Relaxed structures: Pnma LaRhO3(001) on F-43m AlAs(110)

1 cell of LaRhO3(001) on 2 of AlAs(110), with [100] along [001]; the film is strained by +1.7% and −0.9% in the plane and −0.3% along its normal. The learned potential PET-MAD placed the film on the substrate, for up to three pairs of terminations. DFT then relaxed up to 6 Å on each side of the interface, with the rest of the substrate held and the rest of the film rigid, and the same atoms of each slab alone.

The strained slab of Pnma LaRhO3(001) alone (16 La, 48 O and 16 Rh atoms), relaxed in r2SCAN+rVV10:
80
Lattice="0 5.6672 0 -8.0146 0 0 0 0 34.56" pbc="T T F"
O -6.03 1.675 6.739
O -1.742 1.697 6.757
O -3.915 5.567 7.294
La -3.886 2.379 7.55
La -7.885 2.764 7.569
Rh -5.881 5.645 7.769
Rh -1.932 5.658 7.791
O -7.928 5.264 7.956
O -5.569 3.758 8.741
O -2.314 3.807 8.766
O -2.408 0.916 9.448
O -5.743 0.809 9.533
O -7.994 2.451 9.887
La -3.99 5.044 10.325
Rh -5.987 2.595 10.403
Rh -1.977 2.61 10.408
La -8.009 0.028 10.452
O -3.985 2.686 10.926
O -6.42 4.275 11.497
O -1.585 4.289 11.5
O -1.587 1.447 12.084
O -6.395 1.459 12.097
O -4.003 5.514 12.649
La -8.007 2.917 13.076
La -4.011 2.239 13.243
Rh -6.01 5.41 13.162
Rh -2 5.411 13.161
O -8.013 5.316 13.675
O -5.633 3.686 14.221
O -2.419 3.704 14.235
O -5.627 0.859 14.848
O -2.412 0.87 14.84
O -8.012 2.486 15.395
La -4.009 5.072 15.829
Rh -6.008 2.578 15.91
Rh -2.002 2.576 15.909
La -8.006 0.086 15.991
O -4.003 2.681 16.423
O -6.391 4.298 16.972
O -1.584 4.281 16.988
O -1.587 1.447 17.584
O -6.395 1.459 17.596
O -4.003 5.514 18.148
La -8.007 2.917 18.575
La -4.011 2.239 18.742
Rh -6.01 5.41 18.661
Rh -2 5.411 18.66
O -8.013 5.316 19.175
O -5.633 3.686 19.721
O -2.419 3.704 19.734
O -5.627 0.859 20.347
O -2.412 0.87 20.339
O -8.012 2.486 20.895
La -4.009 5.072 21.328
Rh -6.008 2.578 21.409
Rh -2.002 2.576 21.409
La -8.006 0.086 21.49
O -4.003 2.681 21.922
O -6.391 4.298 22.472
O -1.584 4.281 22.488
O -6.414 1.445 23.08
O -1.586 1.447 23.073
O -3.99 5.503 23.637
La -8.009 2.873 24.111
Rh -5.992 5.421 24.175
Rh -1.99 5.425 24.174
La -3.996 2.188 24.257
O -8 5.288 24.699
O -5.699 3.642 25.057
O -2.345 3.677 25.084
O -2.372 0.913 25.846
O -5.59 0.902 25.851
O -7.989 2.397 26.597
Rh -5.952 2.771 26.801
Rh -1.993 2.774 26.793
La -7.971 5.589 26.997
La -3.967 5.169 27.052
O -3.979 2.748 27.273
O -6.127 4.461 27.817
O -1.808 4.467 27.811
